Relaxed structures: Ag2CdSiS4

The amount of Te in Ag2CdSiS4 was varied, by putting it in place of one S atom (site 1 of 3) in cells of 32 and 16 atoms. In each cell the atoms and the lattice relaxed.

Ag2CdSiS4 (Pmn21), relaxed in r2SCAN+D3(BJ)+SOC (our DFT code):
{"group": "Pmn2_1", "cell": {"a": 7.581, "b": 7.002, "c": 6.574}, "sites": [["Ag", "4b", 0.2383, 0.8257, 0.0006], ["Cd", "2a", 0, 0.6365, 0.48], ["S", "2a", 0, 0.3174, 0.3055], ["S", "2a", 0, 0.6045, 0.866], ["S", "4b", 0.2274, 0.1698, 0.8792], ["Si", "2a", 0, 0.322, 0.9826]]}

Ag2CdSiS4 (Pmn21), relaxed in B3LYP (our DFT code):
{"group": "Pmn2_1", "cell": {"a": 7.835, "b": 7.205, "c": 6.714}, "sites": [["Ag", "4b", 0.2438, 0.8316, 0.9957], ["Cd", "2a", 0, 0.6373, 0.4833], ["S", "2a", 0, 0.3239, 0.3033], ["S", "2a", 0, 0.6059, 0.8695], ["S", "4b", 0.2234, 0.1797, 0.8815], ["Si", "2a", 0, 0.328, 0.9835]]}

Te substituting for S (site 1 of 3) in Ag2CdSiS4 (Pmn21), 6.25% Te, relaxed in HSE06 (our DFT code):
32
Lattice="0 7.1131 -6.6203 0 -7.1909 -6.7019 -7.7271 0.0389 6.6611" pbc="T T T"
Ag -2.04 1.128 -9.96
Cd 0 -2.61 -9.716
S -2.176 -1.312 -9.154
S 0 -4.911 -8.684
S 0 2.147 -8.737
Ag -5.635 -1.078 -6.749
Si 0 -4.856 -6.554
Ag -1.892 -1.306 -6.616
Si 0 2.155 -6.605
Cd -3.825 2.563 -6.528
S -1.762 -5.878 -5.87
S -1.747 1.15 -5.873
S 0 -2.868 -5.791
S -5.966 1.274 -5.829
Te 0 4.491 -5.795
S -3.862 -2.374 -5.358
S -3.866 4.778 -5.318
Ag -5.687 1.167 -3.299
Ag -1.979 1.232 -3.315
Cd 0 -2.669 -3.208
Si -3.857 -2.361 -3.23
Si -3.87 4.791 -3.189
S -2.113 -1.285 -2.607
S -5.615 5.867 -2.566
S -3.866 -4.353 -2.468
S -5.552 -1.273 -2.493
S -3.861 2.799 -2.428
Ag -2.092 -1.039 -0.088
Ag -5.835 -1.267 0.045
Cd -3.902 2.602 0.133
S -5.981 1.189 0.788
Ag -5.748 1.27 3.346

Te substituting for S (site 1 of 3) in Ag2CdSiS4 (Pmn21), 6.25% Te, relaxed in PBEsol (our DFT code):
32
Lattice="0 6.949 -6.5439 0 -7.0212 -6.6208 -7.6462 0.0361 6.5824" pbc="T T T"
Ag -2.02 1.142 -9.855
Cd 0 -2.54 -9.592
S -2.133 -1.229 -9.026
S 0 2.063 -8.658
S 0 -4.84 -8.611
Ag -5.533 -1.072 -6.681
Ag -1.861 -1.298 -6.563
Si 0 -4.757 -6.474
Si 0 2.098 -6.516
Cd -3.777 2.48 -6.451
S -1.763 -5.78 -5.773
S -1.743 1.077 -5.771
S 0 -2.758 -5.718
S -5.883 1.205 -5.734
Te 0 4.442 -5.727
S -3.806 -2.293 -5.323
S -3.84 4.692 -5.284
Ag -5.627 1.178 -3.273
Ag -1.962 1.229 -3.292
Cd 0 -2.594 -3.16
Si -3.819 -2.29 -3.187
Si -3.827 4.695 -3.149
S -2.076 -1.205 -2.554
S -5.57 5.78 -2.516
S -3.832 -4.296 -2.44
S -5.513 -1.193 -2.444
S -3.814 2.689 -2.401
Ag -2.114 -1.036 -0.099
Ag -5.785 -1.262 0.019
Cd -3.869 2.516 0.131
S -5.903 1.113 0.812
Ag -5.684 1.265 3.29

Te substituting for S (site 1 of 3) in Ag2CdSiS4 (Pmn21), 6.25% Te, relaxed in r2SCAN (our DFT code):
32
Lattice="0 7.0682 -6.6069 0 -7.161 -6.7051 -7.6834 0.0464 6.656" pbc="T T T"
Ag -2.06 1.132 -9.959
Cd 0 -2.611 -9.721
S -2.156 -1.291 -9.15
S 0 -4.914 -8.684
S 0 2.095 -8.728
Ag -5.56 -1.084 -6.758
Si 0 -4.853 -6.554
Ag -1.86 -1.314 -6.638
Si 0 2.127 -6.595
Cd -3.801 2.534 -6.508
S -1.757 -5.878 -5.86
S -1.741 1.112 -5.853
S 0 -2.865 -5.786
S -5.926 1.236 -5.811
Te 0 4.474 -5.798
S -3.821 -2.361 -5.355
S -3.862 4.754 -5.306
Ag -5.624 1.179 -3.303
Ag -1.986 1.234 -3.318
Cd 0 -2.672 -3.205
Si -3.832 -2.337 -3.227
Si -3.851 4.777 -3.178
S -2.089 -1.26 -2.602
S -5.595 5.855 -2.553
S -3.849 -4.328 -2.458
S -5.527 -1.245 -2.494
S -3.834 2.786 -2.409
Ag -2.123 -1.038 -0.102
Ag -5.824 -1.267 0.018
Cd -3.883 2.581 0.148
S -5.942 1.159 0.803
Ag -5.697 1.281 3.338

Te substituting for S (site 1 of 3) in Ag2CdSiS4 (Pmn21), 6.25% Te, relaxed in r2SCAN+D3(BJ)+SOC (our DFT code):
32
Lattice="0 7.0186 -6.5699 0 -7.1211 -6.6786 -7.6161 0.0512 6.6242" pbc="T T T"
Ag -2.059 1.13 -9.915
Cd 0 -2.604 -9.679
S -2.13 -1.275 -9.109
S 0 2.061 -8.687
S 0 -4.897 -8.649
Ag -5.497 -1.083 -6.738
Ag -1.831 -1.316 -6.62
Si 0 2.103 -6.56
Si 0 -4.836 -6.525
Cd -3.765 2.511 -6.467
S -1.749 -5.861 -5.831
S 0 -2.857 -5.752
S -1.732 1.086 -5.817
S -5.868 1.209 -5.777
Te 0 4.444 -5.77
S -3.782 -2.348 -5.332
S -3.834 4.721 -5.278
Ag -5.557 1.181 -3.29
Ag -1.978 1.231 -3.306
Cd 0 -2.667 -3.186
Si -3.798 -2.316 -3.212
Si -3.818 4.754 -3.158
S -2.06 -1.241 -2.593
S -5.486 -1.224 -2.485
S -5.557 5.829 -2.539
S -3.819 -4.298 -2.437
S -3.797 2.772 -2.383
Ag -2.119 -1.032 -0.113
Ag -5.785 -1.265 0.005
Cd -3.851 2.562 0.157
S -5.884 1.137 0.807
Ag -5.638 1.283 3.318

Te substituting for S (site 1 of 3) in Ag2CdSiS4 (Pmn21), 6.25% Te, relaxed in B3LYP (our DFT code):
32
Lattice="0 7.2418 -6.7319 0 -7.3119 -6.8052 -7.8737 0.035 6.7685" pbc="T T T"
Ag -2.059 1.134 -10.114
Cd 0 -2.653 -9.889
S -2.23 -1.357 -9.308
S 0 2.213 -8.868
S 0 -4.97 -8.806
Ag -5.758 -1.087 -6.842
Si 0 -4.92 -6.658
Ag -1.948 -1.306 -6.711
Si 0 2.21 -6.719
Cd -3.908 2.616 -6.645
S -1.779 -5.951 -5.971
S -1.766 1.206 -5.98
S 0 -2.915 -5.893
S -6.095 1.326 -5.934
Te 0 4.573 -5.892
S -3.936 -2.425 -5.428
S -3.938 4.851 -5.391
Ag -2.003 1.235 -3.358
Cd 0 -2.707 -3.277
Si -3.929 -2.415 -3.281
Ag -5.814 1.169 -3.346
Si -3.944 4.862 -3.244
S -2.166 -1.335 -2.649
S -5.707 5.942 -2.612
S -3.938 -4.423 -2.511
S -5.643 -1.322 -2.54
S -3.936 2.854 -2.475
Ag -2.115 -1.052 -0.074
Ag -5.926 -1.271 0.058
Cd -3.966 2.651 0.123
S -6.107 1.241 0.789
Ag -5.871 1.27 3.411

Te substituting for S (site 1 of 3) in Ag2CdSiS4 (Pmn21), 6.25% Te, relaxed in LDA (SIESTA):
32
Lattice="0 6.8924 -6.4896 0 -6.9835 -6.5866 -7.5728 0.0455 6.5381" pbc="T T T"
Ag -2.024 1.152 -9.784
Cd 0 -2.537 -9.516
S -2.096 -1.206 -8.974
S 0 -4.833 -8.578
S 0 2.019 -8.609
Ag -5.438 -1.073 -6.662
Ag -1.832 -1.315 -6.535
Si 0 2.08 -6.464
Si 0 -4.745 -6.438
Cd -3.743 2.438 -6.378
S -1.758 -5.779 -5.732
S 0 -2.748 -5.669
S -1.738 1.036 -5.725
S -5.815 1.159 -5.684
Te 0 4.417 -5.68
S -3.76 -2.291 -5.306
S -3.813 4.647 -5.257
Ag -1.953 1.234 -3.275
Si -3.783 -2.271 -3.169
Ag -5.549 1.198 -3.246
Cd 0 -2.594 -3.132
Si -3.79 4.667 -3.121
S -2.035 -1.18 -2.551
S -5.538 5.758 -2.503
S -3.807 -4.271 -2.402
S -5.477 -1.161 -2.435
S -3.766 2.667 -2.353
Ag -2.135 -1.028 -0.124
Ag -5.74 -1.269 0.003
Cd -3.83 2.483 0.16
S -5.835 1.082 0.813
Ag -5.62 1.28 3.263

Te substituting for S (site 1 of 3) in Ag2CdSiS4 (Pmn21), 12.5% Te, relaxed in HSE06 (our DFT code):
16
Lattice="0 0.0791 6.7148 0 -7.218 -0.083 7.7589 0 0" pbc="T T T"
Si 0 -4.994 0.008
Cd 3.879 -4.591 0.064
S 1.772 -5.962 0.747
S 5.987 -5.962 0.747
Te 0 -2.652 0.82
S 3.879 -2.403 1.327
Ag 2.03 -5.949 3.305
Ag 5.729 -5.949 3.305
Si 3.879 -2.334 3.452
Cd 0 -2.592 3.626
S 2.168 -1.234 4.127
S 5.59 -1.234 4.127
S 3.879 -4.331 4.217
S 0 -4.946 4.59
Ag 2.145 -1.021 6.651
Ag 5.614 -1.021 6.651

Te substituting for S (site 1 of 3) in Ag2CdSiS4 (Pmn21), 12.5% Te, relaxed in PBEsol (our DFT code):
16
Lattice="0 0.0806 6.6385 0 -7.0527 -0.0859 7.665 0 0" pbc="T T T"
Si 0 -4.88 0.011
Cd 3.832 -4.531 0.059
S 1.765 -5.863 0.776
S 5.9 -5.863 0.776
Te 0 -2.522 0.786
S 3.832 -2.355 1.295
Ag 2.012 -5.784 3.257
Ag 5.653 -5.784 3.257
Si 3.832 -2.266 3.423
Cd 0 -2.534 3.566
S 2.121 -1.157 4.099
S 5.544 -1.157 4.099
S 3.832 -4.28 4.168
S 0 -4.873 4.507
Ag 2.19 -0.995 6.557
Ag 5.475 -0.995 6.557

Te substituting for S (site 1 of 3) in Ag2CdSiS4 (Pmn21), 12.5% Te, relaxed in r2SCAN (our DFT code):
16
Lattice="0 0.0988 6.7138 0 -7.1742 -0.1047 7.7145 0 0" pbc="T T T"
Si 0 -4.965 -0.006
Cd 3.857 -4.586 0.07
S 1.762 -5.944 0.754
S 5.952 -5.944 0.754
Te 0 -2.606 0.78
S 3.857 -2.399 1.332
Ag 2.051 -5.885 3.287
Ag 5.664 -5.885 3.287
Si 3.857 -2.298 3.453
Cd 0 -2.585 3.586
S 2.144 -1.198 4.12
S 5.57 -1.198 4.12
S 3.857 -4.294 4.227
S 0 -4.933 4.574
Ag 2.197 -0.98 6.622
Ag 5.518 -0.98 6.622

Te substituting for S (site 1 of 3) in Ag2CdSiS4 (Pmn21), 12.5% Te, relaxed in r2SCAN+D3(BJ)+SOC (our DFT code):
16
Lattice="0 0.1098 6.6839 0 -7.1239 -0.1168 7.6459 0 0" pbc="T T T"
Si 0 -4.931 -0.013
Cd 3.823 -4.563 0.072
S 1.749 -5.914 0.752
S 5.896 -5.914 0.752
Te 0 -2.578 0.763
S 3.823 -2.387 1.326
Ag 2.048 -5.828 3.261
Ag 5.598 -5.828 3.261
Si 3.823 -2.27 3.437
Cd 0 -2.57 3.556
S 2.114 -1.172 4.095
S 5.532 -1.172 4.095
S 3.823 -4.256 4.217
S 0 -4.904 4.544
Ag 2.199 -0.956 6.577
Ag 5.447 -0.956 6.577

Te substituting for S (site 1 of 3) in Ag2CdSiS4 (Pmn21), 12.5% Te, relaxed in B3LYP (our DFT code):
16
Lattice="0 0.071 6.8237 0 -7.3452 -0.0742 7.9113 0 0" pbc="T T T"
Si 0 -5.07 0.009
Cd 3.956 -4.663 0.062
S 1.792 -6.038 0.753
S 6.119 -6.038 0.753
Te 0 -2.7 0.835
S 3.956 -2.451 1.366
Ag 2.052 -6.084 3.375
Ag 5.859 -6.084 3.375
Si 3.956 -2.394 3.511
Cd 0 -2.64 3.663
S 2.227 -1.291 4.197
S 5.685 -1.291 4.197
S 3.956 -4.407 4.284
S 0 -5.016 4.684
Ag 2.169 -1.042 6.778
Ag 5.742 -1.042 6.778

Te substituting for S (site 1 of 3) in Ag2CdSiS4 (Pmn21), 12.5% Te, relaxed in LDA (SIESTA):
16
Lattice="0 0.1036 6.6046 0 -6.9952 -0.1106 7.5817 0 0" pbc="T T T"
Si 0 -4.826 -0.006
Cd 3.791 -4.531 0.068
Te 0 -2.465 0.746
S 1.748 -5.837 0.774
S 5.833 -5.837 0.774
S 3.791 -2.37 1.282
Ag 2.009 -5.703 3.226
Ag 5.572 -5.703 3.226
Si 3.791 -2.229 3.405
Cd 0 -2.517 3.515
S 2.073 -1.117 4.064
S 5.509 -1.117 4.064
S 3.791 -4.238 4.168
S 0 -4.833 4.454
Ag 2.24 -0.945 6.495
Ag 5.342 -0.945 6.495
